Relaxed structures from a DFT study of Ge on C's site at the single Shockley stacking fault (3,1) on (0001) in SiC (P63mc); 4H polytype

They can include metastable forms, forms that only their symmetry keeps from distorting, and reference structures, such as a clean host or a free molecule. Many lattices were held, and may come from another functional. Learned potentials proposed many of the starting structures, and made any amorphous part.

A periodic cell with the fault and a point defect at one site (143 C, 1 Ge and 144 Si atoms), relaxed in r2SCAN:
288
Lattice="9.2277 -5.3276 0 0 10.6552 0 -1.538 -0.8879 30.2142" pbc="T T T"
C 4.613 -2.664 1.883
C 7.689 -2.663 1.883
C -0.001 0 1.884
C 3.075 0 1.883
C 6.151 0 1.88
C 1.537 2.665 1.883
C 4.612 2.664 1.882
C 7.688 2.664 1.883
C -0.001 5.329 1.883
C 3.075 5.328 1.88
C 6.15 5.327 1.883
C 1.537 7.991 1.883
Si 7.688 -4.439 2.503
Si 3.076 -1.777 2.504
Si 6.15 -1.774 2.503
Si 1.537 0.888 2.504
Si 4.614 0.887 2.503
Si 7.687 0.887 2.503
Si -0.001 3.553 2.504
Si 3.075 3.554 2.503
Si 6.149 3.551 2.504
Si 1.538 6.215 2.503
Si 4.611 6.215 2.503
Si -0.001 8.879 2.503
C 7.685 -4.439 4.387
C 3.076 -1.778 4.389
C 6.148 -1.773 4.387
C 1.538 0.889 4.388
C 4.616 0.886 4.387
C 7.685 0.884 4.387
C 6.148 3.55 4.389
C -0.002 3.553 4.389
C 3.075 3.555 4.387
C 1.538 6.212 4.387
C 4.607 6.214 4.387
C -0.002 8.876 4.388
Si 6.141 -3.548 5.009
Si 1.538 -0.89 5.012
Si 4.61 -0.887 5.022
Si 7.687 -0.891 5.022
Si -0.002 1.778 5.012
Si 3.082 1.78 5.009
Si 6.151 1.775 5.022
Si 1.536 4.437 5.022
Si 4.612 4.44 5.022
Si 7.685 4.437 5.012
Si -0.002 7.093 5.009
Si 3.072 7.103 5.022
C 6.131 -3.542 6.891
C 1.537 -0.89 6.901
C 4.608 -0.885 6.917
C 7.686 -0.894 6.917
C -0.002 1.776 6.901
C 3.093 1.786 6.891
C 6.155 1.776 6.917
C 1.537 4.433 6.917
C 4.615 4.442 6.917
C 7.686 4.438 6.901
C -0.002 7.08 6.891
C 3.068 7.104 6.917
Si 7.663 -4.427 7.493
Si 3.069 -1.775 7.542
Si 6.143 -1.776 7.538
Si 1.56 0.901 7.493
Si 4.616 0.891 7.538
Si 7.689 0.88 7.538
Si -0.002 3.546 7.542
Si 3.08 3.552 7.538
Si 6.154 3.553 7.542
Si 1.534 6.208 7.538
Si 4.607 6.219 7.538
Si -0.002 8.85 7.493
C 7.65 -4.419 9.357
C 3.067 -1.773 9.438
C 6.142 -1.775 9.428
C 1.575 0.909 9.357
C 4.618 0.893 9.428
C 7.691 0.879 9.428
C -0.001 3.543 9.438
C 3.083 3.553 9.428
C 6.157 3.555 9.438
C 1.534 6.207 9.428
C 4.607 6.221 9.428
C -0.001 8.834 9.357
Si -0.002 -0.001 9.786
Si 4.607 -2.661 10.067
Si 7.677 -2.665 10.059
Si 3.08 0.009 10.06
Si 6.151 -0.001 10.063
Si 1.548 2.663 10.06
Si 4.619 2.667 10.067
Si 7.694 2.653 10.059
Si -0.001 5.32 10.067
Si 3.075 5.327 10.063
Si 6.145 5.337 10.059
Si 1.531 7.981 10.06
C 4.602 -2.658 11.966
C 7.643 -2.604 11.965
Ge 0 -0.001 11.964
C 3.151 0.009 11.965
C 6.151 -0.001 11.961
C 7.66 2.593 11.965
C 1.584 2.724 11.965
C 4.625 2.67 11.966
C -0.001 5.314 11.966
C 3.075 5.327 11.961
C 6.076 5.337 11.964
C 1.567 7.92 11.965
Si 3.069 -1.773 12.592
Si 6.12 -1.746 12.594
Si 7.679 0.845 12.593
Si 4.656 0.9 12.593
Si 0 3.543 12.592
Si 3.107 3.582 12.593
Si 6.158 3.555 12.592
Si 1.548 6.172 12.594
Si 4.572 6.227 12.594
Si 7.468 -4.312 12.693
Si 1.76 1.015 12.693
Si 0 8.622 12.693
C 3.072 -1.773 14.484
C 6.141 -1.772 14.491
C 4.624 0.895 14.491
C 7.692 0.875 14.491
C 0.001 3.546 14.484
C 3.088 3.556 14.491
C 6.157 3.554 14.484
C 1.536 6.203 14.491
C 4.604 6.223 14.491
C 7.648 -4.416 14.557
C 1.581 0.912 14.557
C 0 8.83 14.557
Si 1.543 -0.891 15.124
Si 4.609 -0.881 15.116
Si 7.687 -0.896 15.116
Si 0.001 1.78 15.124
Si 6.161 1.776 15.116
Si 1.542 4.431 15.116
Si 4.619 4.447 15.116
Si 7.686 4.437 15.124
Si 3.067 7.104 15.116
Si 6.123 -3.535 15.157
Si 3.106 1.792 15.157
Si 0 7.069 15.157
C 6.137 -3.543 17.031
C 1.54 -0.888 17.012
C 4.611 -0.885 17.006
C 7.69 -0.893 17.006
C 0.001 1.777 17.012
C 3.094 1.785 17.032
C 6.158 1.778 17.006
C 1.54 4.435 17.006
C 4.619 4.443 17.006
C 7.69 4.439 17.012
C 0.001 7.085 17.031
C 3.072 7.105 17.006
Si 4.604 -2.658 17.647
Si 7.688 -2.664 17.642
Si 0.001 0 17.638
Si 3.078 0.003 17.642
Si 6.153 0 17.635
Si 1.543 2.663 17.642
Si 4.626 2.67 17.647
Si 7.693 2.661 17.642
Si 0.001 5.315 17.647
Si 3.077 5.328 17.635
Si 6.152 5.331 17.642
Si 1.537 7.989 17.642
C 4.61 -2.661 19.535
C 7.69 -2.664 19.532
C 0.001 0 19.529
C 3.077 0.001 19.532
C 6.153 0 19.527
C 1.54 2.664 19.532
C 4.62 2.667 19.535
C 7.692 2.663 19.532
C 0.001 5.322 19.535
C 3.077 5.328 19.527
C 6.153 5.328 19.532
C 1.539 7.991 19.532
Si 6.151 -3.551 20.157
Si 1.539 -0.888 20.158
Si 4.614 -0.886 20.159
Si 7.69 -0.89 20.159
Si 0.001 1.775 20.158
Si 3.079 1.777 20.157
Si 6.155 1.776 20.159
Si 1.54 4.438 20.159
Si 4.616 4.441 20.159
Si 7.691 4.44 20.158
Si 0.001 7.101 20.157
Si 3.075 7.103 20.159
C 6.152 -3.552 22.048
C 1.538 -0.888 22.048
C 4.614 -0.887 22.049
C 7.689 -0.889 22.049
C 0 1.776 22.048
C 3.077 1.776 22.048
C 6.153 1.775 22.049
C 1.539 4.439 22.049
C 4.614 4.44 22.049
C 7.69 4.439 22.048
C 0 7.103 22.048
C 3.075 7.103 22.049
Si 4.614 -2.664 22.669
Si 7.69 -2.664 22.67
Si 0 0 22.67
Si 3.076 0 22.67
Si 6.152 0 22.671
Si 1.539 2.663 22.67
Si 4.615 2.664 22.67
Si 7.69 2.663 22.67
Si 0 5.327 22.67
Si 3.076 5.327 22.671
Si 6.152 5.328 22.67
Si 1.538 7.991 22.67
C 4.613 -2.664 24.554
C 7.689 -2.664 24.554
C 0 0 24.554
C 3.075 0 24.554
C 6.151 0 24.555
C 1.538 2.663 24.554
C 4.614 2.664 24.554
C 7.69 2.664 24.554
C 0 5.327 24.554
C 3.076 5.327 24.555
C 6.152 5.328 24.554
C 1.537 7.991 24.554
Si 7.69 -4.44 25.183
Si 3.076 -1.776 25.182
Si 6.152 -1.776 25.182
Si 1.538 0.888 25.182
Si 4.614 0.888 25.182
Si 7.69 0.888 25.182
Si 0 3.552 25.182
Si 3.076 3.552 25.182
Si 6.152 3.552 25.182
Si 1.538 6.215 25.182
Si 4.614 6.215 25.182
Si 0 8.879 25.183
C 7.689 -4.44 27.073
C 3.075 -1.776 27.073
C 6.151 -1.776 27.073
C 1.537 0.888 27.073
C 4.613 0.888 27.073
C 7.689 0.888 27.073
C -0.001 3.552 27.073
C 3.075 3.552 27.073
C 6.151 3.552 27.073
C 1.537 6.216 27.073
C 4.614 6.216 27.073
C -0.001 8.88 27.073
Si 4.613 -2.664 27.694
Si 7.689 -2.664 27.694
Si 0 0 27.694
Si 3.075 0 27.694
Si 6.151 0 27.693
Si 1.537 2.664 27.694
Si 4.613 2.664 27.694
Si 7.689 2.664 27.694
Si -0.001 5.328 27.694
Si 3.076 5.328 27.693
Si 6.151 5.328 27.694
Si 1.537 7.992 27.694
C 4.614 -2.663 29.578
C 7.69 -2.663 29.579
C 0 0.001 29.579
C 3.075 0.001 29.578
C 6.152 0.001 29.578
C 1.538 2.664 29.578
C 4.614 2.664 29.579
C 7.69 2.664 29.579
C 0 5.328 29.578
C 3.076 5.328 29.578
C 6.152 5.328 29.579
C 1.538 7.992 29.579
Si 3.076 -3.551 30.207
Si 6.151 -3.551 30.207
Si -1.538 -0.887 30.207
Si 1.538 -0.888 30.207
Si 4.614 -0.887 30.205
Si 0 1.777 30.207
Si 3.075 1.776 30.206
Si 6.151 1.776 30.207
Si -1.538 4.44 30.207
Si 1.538 4.44 30.205
Si 4.613 4.44 30.207
Si 0 7.104 30.207

A periodic cell with the fault and a point defect at one site (143 C, 1 Ge and 144 Si atoms), relaxed in r2SCAN:
288
Lattice="9.2277 -5.3276 0 0 10.6552 0 -1.538 -0.8879 30.2142" pbc="T T T"
Si 7.693 -2.664 0.014
Si 6.196 -0.006 0.003
Si 9.213 0.04 0.003
Si 7.665 2.631 0.003
Si 4.613 2.663 0.014
Si 6.111 5.322 0.003
Si 3.093 5.368 0.003
Si 1.539 7.994 0.014
Si 4.642 7.959 0.003
Si 3.296 -0.126 0.094
Si 1.54 2.918 0.094
Si 9.011 5.202 0.094
C 4.624 -2.67 1.905
C 7.699 -2.666 1.913
C 6.164 -0.002 1.905
C 4.609 2.661 1.913
C 7.684 2.658 1.905
C 0 5.339 1.905
C 3.08 5.339 1.905
C 6.144 5.325 1.905
C 1.54 8 1.913
C -0.04 -0.023 1.963
C 3.12 -0.023 1.963
C 1.54 2.714 1.963
Si 6.158 -1.777 2.532
Si 1.54 0.889 2.507
Si 7.692 0.889 2.537
Si 6.15 3.551 2.532
Si 1.54 6.221 2.532
Si 4.616 6.217 2.537
Si 7.672 -4.44 2.556
Si 3.089 -1.791 2.556
Si 4.635 0.888 2.556
Si -0.006 3.57 2.556
Si 3.087 3.57 2.556
Si -0.009 8.864 2.556
C 7.683 -4.435 4.435
C 3.079 -1.784 4.435
C 6.153 -1.774 4.421
C 1.54 0.889 4.408
C 4.625 0.893 4.435
C 7.692 0.889 4.425
C -0.005 3.559 4.435
C 3.086 3.559 4.435
C 6.155 3.553 4.421
C 1.54 6.216 4.421
C 4.616 6.217 4.425
C 0.001 8.871 4.435
Si 1.54 -0.887 5.049
Si 0.001 1.777 5.049
Si 3.079 1.777 5.049
Si 6.15 -3.547 5.059
Si 4.617 -0.887 5.055
Si 7.686 -0.885 5.059
Si 6.158 1.78 5.059
Si 1.54 4.442 5.055
Si 4.621 4.443 5.059
Si 7.691 4.44 5.056
Si 0.003 7.099 5.059
Si 3.077 7.099 5.059
C 6.151 -3.549 6.949
C 1.539 -0.886 6.942
C 4.615 -0.887 6.946
C 7.688 -0.886 6.949
C 0.002 1.776 6.942
C 3.076 1.776 6.942
C 6.155 1.779 6.949
C 1.539 4.441 6.946
C 4.618 4.441 6.948
C 7.691 4.44 6.946
C 0.002 7.101 6.949
C 3.076 7.101 6.949
Si 7.691 -4.438 7.566
Si 3.076 -1.776 7.566
Si 6.151 -1.774 7.57
Si 1.539 0.889 7.565
Si 4.615 0.889 7.565
Si 7.691 0.889 7.57
Si 0 3.552 7.565
Si 3.078 3.552 7.565
Si 6.154 3.553 7.57
Si 1.539 6.215 7.57
Si 4.615 6.216 7.57
Si 0.002 8.88 7.565
C 1.539 0.889 9.45
C 7.691 -4.439 9.451
C 3.076 -1.775 9.451
C 6.152 -1.775 9.453
C 4.614 0.889 9.451
C 7.69 0.889 9.454
C 0 3.552 9.451
C 3.077 3.552 9.451
C 6.153 3.553 9.453
C 1.539 6.215 9.453
C 4.615 6.216 9.453
C 0.001 8.88 9.451
Si 4.614 -2.663 10.081
Si 7.69 -2.663 10.08
Si 0.001 0.001 10.079
Si 3.076 0.001 10.079
Si 6.152 0.001 10.081
Si 1.539 2.664 10.079
Si 4.615 2.665 10.08
Si 7.691 2.665 10.081
Si 0.001 5.328 10.081
Si 3.077 5.328 10.081
Si 6.153 5.329 10.081
Si 1.539 7.992 10.08
C 4.614 -2.663 11.971
C 7.69 -2.663 11.971
C 0.001 0.001 11.97
C 3.076 0.001 11.97
C 6.152 0.001 11.971
C 1.538 2.665 11.97
C 4.614 2.664 11.97
C 7.691 2.665 11.971
C 0 5.328 11.971
C 3.077 5.328 11.971
C 6.153 5.329 11.971
C 1.538 7.992 11.971
Si 7.69 -4.439 12.592
Si 3.076 -1.775 12.592
Si 6.152 -1.775 12.592
Si 1.538 0.889 12.591
Si 4.614 0.889 12.592
Si 7.69 0.889 12.592
Si 0.001 3.552 12.592
Si 3.076 3.552 12.592
Si 6.152 3.552 12.592
Si 1.538 6.216 12.592
Si 4.614 6.216 12.592
Si 0.001 8.88 12.592
C 7.69 -4.439 14.477
C 3.076 -1.775 14.477
C 6.152 -1.775 14.477
C 1.538 0.888 14.477
C 4.614 0.888 14.477
C 7.69 0.889 14.478
C 0 3.552 14.477
C 3.076 3.552 14.477
C 6.152 3.552 14.477
C 1.538 6.216 14.477
C 4.614 6.216 14.478
C 0 8.88 14.477
Si 6.152 -3.551 15.1
Si 1.538 -0.887 15.1
Si 4.614 -0.887 15.1
Si 7.69 -0.888 15.1
Si 0 1.776 15.1
Si 3.076 1.776 15.1
Si 6.152 1.777 15.1
Si 1.538 4.44 15.1
Si 4.614 4.44 15.1
Si 7.69 4.44 15.1
Si 0 7.104 15.1
Si 3.076 7.104 15.1
C 6.152 -3.552 16.985
C 1.537 -0.888 16.985
C 4.613 -0.888 16.985
C 7.689 -0.888 16.985
C -0.001 1.776 16.985
C 3.075 1.776 16.985
C 6.151 1.776 16.985
C 1.537 4.44 16.985
C 4.613 4.44 16.985
C 7.689 4.44 16.985
C -0.001 7.104 16.985
C 3.075 7.103 16.985
Si 4.613 -2.664 17.612
Si 7.689 -2.663 17.613
Si -0.001 0 17.613
Si 3.075 0 17.613
Si 6.151 0 17.612
Si 1.537 2.664 17.613
Si 4.613 2.664 17.612
Si 7.689 2.664 17.613
Si -0.001 5.328 17.612
Si 3.075 5.327 17.612
Si 6.151 5.327 17.613
Si 1.538 7.991 17.613
C 4.613 -2.665 19.501
C 7.688 -2.663 19.503
C -0.001 0 19.503
C 3.075 -0.001 19.503
C 6.15 0 19.501
C 1.537 2.664 19.503
C 4.612 2.663 19.501
C 7.688 2.663 19.503
C -0.002 5.328 19.501
C 3.075 5.327 19.501
C 6.15 5.327 19.503
C 1.537 7.99 19.503
Si 6.15 -3.552 20.13
Si 1.537 -0.889 20.129
Si 4.614 -0.89 20.129
Si 7.688 -0.886 20.129
Si -0.002 1.776 20.129
Si 3.075 1.775 20.13
Si 6.148 1.774 20.129
Si 1.536 4.442 20.129
Si 4.611 4.438 20.129
Si 7.688 4.439 20.129
Si -0.001 7.103 20.13
Si 3.077 7.102 20.129
C 6.151 -3.553 22.021
C 1.538 -0.889 22.02
C 4.616 -0.891 22.018
C 7.689 -0.884 22.018
C -0.001 1.777 22.02
C 3.074 1.775 22.02
C 6.146 1.773 22.018
C 1.536 4.444 22.018
C 4.609 4.436 22.018
C 7.687 4.438 22.02
C -0.001 7.103 22.021
C 3.079 7.101 22.018
Si 4.614 -2.665 22.646
Si 7.689 -2.658 22.637
Si -0.001 0 22.64
Si 3.081 -0.004 22.637
Si 6.15 0 22.646
Si 1.537 2.67 22.637
Si 4.611 2.662 22.646
Si 7.683 2.66 22.637
Si -0.001 5.329 22.646
Si 3.075 5.327 22.646
Si 6.145 5.324 22.637
Si 1.543 7.988 22.637
C 4.614 -2.665 24.534
C 7.688 -2.651 24.517
C 0 0 24.53
C 3.088 -0.005 24.517
C 6.152 0 24.534
C 1.539 2.677 24.517
C 4.613 2.663 24.535
C 7.679 2.656 24.517
C 0 5.328 24.534
C 3.076 5.328 24.534
C 6.14 5.322 24.517
C 1.548 7.983 24.517
Si 7.663 -4.424 25.122
Si 1.565 0.904 25.122
Si 0 8.848 25.122
Si 3.077 -1.776 25.162
Si 6.15 -1.774 25.166
Si 4.617 0.888 25.166
Si 7.689 0.885 25.166
Si 0 3.553 25.162
Si 3.078 3.554 25.166
Si 6.151 3.551 25.163
Si 1.539 6.213 25.166
Si 4.611 6.216 25.166
C 7.65 -4.416 26.994
C 1.579 0.911 26.994
C 0.001 8.833 26.994
C 3.077 -1.776 27.063
C 6.15 -1.773 27.062
C 4.618 0.889 27.062
C 7.689 0.885 27.062
C 0.001 3.553 27.063
C 3.079 3.555 27.062
C 6.152 3.552 27.063
C 1.54 6.212 27.062
C 4.611 6.217 27.062
Si 0 0 27.396
Si 4.617 -2.665 27.694
Si 7.688 -2.657 27.687
Si 3.083 -0.001 27.687
Si 6.153 0 27.69
Si 1.541 2.671 27.687
Si 4.612 2.663 27.693
Si 7.686 2.659 27.687
Si 0.001 5.331 27.694
Si 3.077 5.328 27.69
Si 6.146 5.326 27.687
Si 1.543 7.987 27.687
C 4.623 -2.668 29.588
C 7.655 -2.596 29.586
Ge 0.001 0.001 29.559
C 3.154 -0.002 29.586
C 6.153 0.001 29.578
C 7.651 2.6 29.586
C 1.576 2.732 29.586
C 4.608 2.66 29.588
C 0.001 5.337 29.588
C 3.078 5.329 29.578
C 6.077 5.326 29.586
C 1.579 7.927 29.586

A periodic cell with the fault and a point defect at one site (143 C, 1 Ge and 144 Si atoms), relaxed in r2SCAN:
288
Lattice="9.2277 -5.3276 0 0 10.6552 0 -1.538 -0.8879 30.2142" pbc="T T T"
C 4.604 -2.657 1.895
C 7.645 -2.602 1.894
Ge 0.001 0 1.892
C 3.153 0.01 1.894
C 6.153 0 1.891
C 7.661 2.594 1.894
C 1.585 2.725 1.894
C 4.626 2.671 1.895
C 0.001 5.315 1.895
C 3.077 5.328 1.891
C 6.077 5.337 1.894
C 1.569 7.921 1.894
Si 3.071 -1.772 2.521
Si 6.121 -1.745 2.523
Si 7.68 0.846 2.522
Si 4.657 0.901 2.523
Si 0.001 3.545 2.521
Si 3.108 3.582 2.523
Si 6.159 3.556 2.521
Si 1.55 6.173 2.523
Si 4.573 6.228 2.522
Si 7.469 -4.311 2.62
Si 1.761 1.016 2.621
Si 0.001 8.624 2.621
C 3.073 -1.773 4.413
C 6.141 -1.771 4.419
C 4.625 0.896 4.419
C 7.693 0.876 4.419
C 0.001 3.547 4.413
C 3.089 3.557 4.419
C 6.157 3.555 4.413
C 1.537 6.203 4.419
C 4.605 6.224 4.419
C 7.648 -4.415 4.483
C 1.581 0.913 4.483
C 0.001 8.831 4.483
Si 6.123 -3.534 5.09
Si 1.543 -0.89 5.056
Si 4.611 -0.879 5.05
Si 7.686 -0.896 5.05
Si 0.001 1.781 5.056
Si 3.107 1.793 5.09
Si 6.162 1.776 5.05
Si 1.544 4.432 5.05
Si 4.619 4.448 5.05
Si 7.687 4.438 5.056
Si 0.001 7.07 5.09
Si 3.068 7.103 5.05
C 1.538 -0.888 6.948
C 4.611 -0.883 6.946
C 7.688 -0.893 6.946
C 0.001 1.775 6.948
C 6.158 1.776 6.946
C 1.541 4.434 6.946
C 4.618 4.445 6.946
C 7.69 4.44 6.948
C 3.07 7.104 6.946
C 6.137 -3.543 6.97
C 3.092 1.785 6.97
C 0.001 7.085 6.97
Si 7.687 -4.438 7.57
Si 3.075 -1.775 7.569
Si 6.147 -1.771 7.577
Si 1.542 0.89 7.57
Si 4.622 0.89 7.577
Si 7.689 0.88 7.578
Si 0.001 3.55 7.569
Si 3.082 3.557 7.577
Si 6.154 3.553 7.569
Si 1.54 6.208 7.577
Si 4.607 6.218 7.577
Si 0.001 8.875 7.57
C 7.689 -4.439 9.455
C 3.076 -1.776 9.455
C 6.151 -1.773 9.461
C 1.539 0.888 9.455
C 4.618 0.887 9.461
C 7.688 0.885 9.461
C 0 3.552 9.455
C 3.078 3.555 9.461
C 6.152 3.552 9.455
C 1.541 6.213 9.461
C 4.611 6.215 9.461
C 0 8.878 9.455
Si 4.614 -2.663 10.087
Si 7.69 -2.663 10.085
Si 0.001 0 10.083
Si 3.077 0 10.085
Si 6.152 0 10.092
Si 1.539 2.664 10.085
Si 4.615 2.664 10.087
Si 7.69 2.663 10.085
Si 0 5.327 10.087
Si 3.076 5.328 10.092
Si 6.152 5.328 10.085
Si 1.539 7.991 10.085
C 4.614 -2.664 11.977
C 7.69 -2.664 11.976
C 0 0 11.974
C 3.076 0 11.976
C 6.152 0 11.98
C 1.538 2.664 11.976
C 4.614 2.664 11.977
C 7.69 2.664 11.976
C 0 5.328 11.977
C 3.076 5.328 11.98
C 6.152 5.328 11.976
C 1.538 7.992 11.976
Si 7.69 -4.44 12.597
Si 3.076 -1.776 12.598
Si 6.152 -1.776 12.599
Si 1.538 0.888 12.597
Si 4.614 0.888 12.599
Si 7.69 0.888 12.599
Si 0 3.552 12.598
Si 3.076 3.552 12.599
Si 6.152 3.552 12.598
Si 1.538 6.216 12.599
Si 4.614 6.216 12.599
Si 0 8.88 12.597
C 7.69 -4.439 14.482
C 3.076 -1.775 14.483
C 6.152 -1.776 14.484
C 1.538 0.888 14.482
C 4.614 0.889 14.484
C 7.69 0.889 14.484
C 0 3.552 14.483
C 3.076 3.552 14.484
C 6.152 3.552 14.483
C 1.538 6.216 14.484
C 4.614 6.216 14.484
C 0 8.88 14.482
Si 6.152 -3.552 15.107
Si 1.538 -0.887 15.106
Si 4.614 -0.888 15.106
Si 7.69 -0.888 15.106
Si 0 1.776 15.106
Si 3.076 1.776 15.106
Si 6.152 1.776 15.106
Si 1.538 4.44 15.106
Si 4.614 4.44 15.106
Si 7.69 4.44 15.106
Si 0 7.104 15.107
Si 3.076 7.104 15.106
C 6.152 -3.551 16.991
C 1.538 -0.887 16.991
C 4.614 -0.887 16.991
C 7.69 -0.887 16.991
C 0 1.776 16.99
C 3.076 1.777 16.991
C 6.152 1.777 16.991
C 1.538 4.44 16.991
C 4.614 4.44 16.991
C 7.69 4.44 16.991
C 0 7.105 16.991
C 3.076 7.104 16.991
Si 4.614 -2.663 17.618
Si 7.69 -2.663 17.619
Si 0 0.001 17.619
Si 3.076 0.001 17.618
Si 6.152 0.001 17.619
Si 1.538 2.664 17.618
Si 4.614 2.664 17.619
Si 7.69 2.665 17.619
Si 0 5.328 17.618
Si 3.076 5.328 17.618
Si 6.152 5.328 17.619
Si 1.538 7.992 17.619
C 4.613 -2.664 19.508
C 7.689 -2.663 19.508
C -0.001 0 19.509
C 3.075 0 19.508
C 6.151 0 19.508
C 1.537 2.664 19.508
C 4.613 2.664 19.508
C 7.689 2.664 19.509
C -0.001 5.328 19.508
C 3.075 5.328 19.508
C 6.151 5.328 19.509
C 1.537 7.992 19.509
Si 6.151 -3.551 20.135
Si 1.537 -0.888 20.136
Si 4.613 -0.888 20.134
Si 7.689 -0.887 20.135
Si -0.001 1.776 20.136
Si 3.075 1.776 20.135
Si 6.151 1.776 20.136
Si 1.537 4.44 20.133
Si 4.613 4.44 20.136
Si 7.689 4.44 20.136
Si -0.001 7.104 20.135
Si 3.075 7.104 20.135
C 6.151 -3.551 22.026
C 1.538 -0.888 22.026
C 4.613 -0.888 22.022
C 7.689 -0.887 22.025
C -0.001 1.777 22.026
C 3.074 1.776 22.025
C 6.15 1.776 22.026
C 1.537 4.44 22.022
C 4.612 4.44 22.026
C 7.689 4.44 22.026
C 0 7.103 22.026
C 3.076 7.103 22.025
Si 4.613 -2.662 22.646
Si 7.689 -2.662 22.648
Si 0 0.001 22.647
Si 3.077 0 22.646
Si 6.149 -0.001 22.646
Si 1.537 2.666 22.646
Si 4.611 2.663 22.648
Si 7.689 2.663 22.647
Si 0.001 5.327 22.646
Si 3.073 5.327 22.646
Si 6.15 5.328 22.647
Si 1.538 7.991 22.648
C 4.612 -2.659 24.53
C 7.689 -2.661 24.532
C 0.002 0.002 24.531
C 3.08 0 24.53
C 6.149 -0.003 24.53
C 1.539 2.668 24.53
C 4.612 2.663 24.532
C 7.689 2.661 24.531
C 0.002 5.325 24.53
C 3.071 5.327 24.53
C 6.149 5.33 24.531
C 1.539 7.991 24.532
Si 7.689 -4.436 25.156
Si 3.075 -1.774 25.165
Si 6.151 -1.777 25.165
Si 1.547 0.893 25.152
Si 4.615 0.889 25.165
Si 7.689 0.878 25.152
Si 0.001 3.551 25.165
Si 3.077 3.554 25.165
Si 6.149 3.551 25.155
Si 1.536 6.216 25.165
Si 4.605 6.221 25.152
Si 0.002 8.879 25.156
C 7.69 -4.437 27.044
C 1.558 0.9 27.034
C 7.69 0.867 27.034
C 6.151 3.552 27.044
C 4.595 6.227 27.034
C 0.002 8.879 27.044
C 3.073 -1.771 27.061
C 6.151 -1.78 27.061
C 4.62 0.89 27.06
C 0.002 3.547 27.061
C 3.08 3.557 27.061
C 1.533 6.218 27.061
Si 0.025 0.015 27.636
Si 7.69 2.637 27.636
Si 6.128 5.343 27.636
Si 4.608 -2.661 27.681
Si 7.69 -2.668 27.686
Si 3.081 0.006 27.681
Si 6.154 -0.005 27.681
Si 1.545 2.666 27.681
Si 4.619 2.667 27.686
Si -0.001 5.322 27.682
Si 3.072 5.333 27.681
Si 1.534 7.995 27.686
C 0.04 0.023 29.5
C 7.691 2.62 29.5
C 6.115 5.351 29.5
C 4.607 -2.661 29.571
C 7.691 -2.671 29.582
C 3.083 0.007 29.571
C 6.156 -0.007 29.571
C 1.548 2.667 29.571
C 4.622 2.669 29.582
C -0.001 5.32 29.572
C 3.071 5.335 29.571
C 1.532 7.996 29.582
Si 7.691 4.441 29.929
Si 6.142 -3.551 30.203
Si 3.071 -3.547 30.211
Si 1.545 -0.877 30.203
Si 4.615 -0.887 30.207
Si 0.013 1.777 30.203
Si 3.083 1.78 30.211
Si 6.159 1.767 30.203
Si -1.537 4.434 30.211
Si 1.539 4.441 30.207
Si 4.61 4.451 30.203
Si -0.005 7.095 30.203
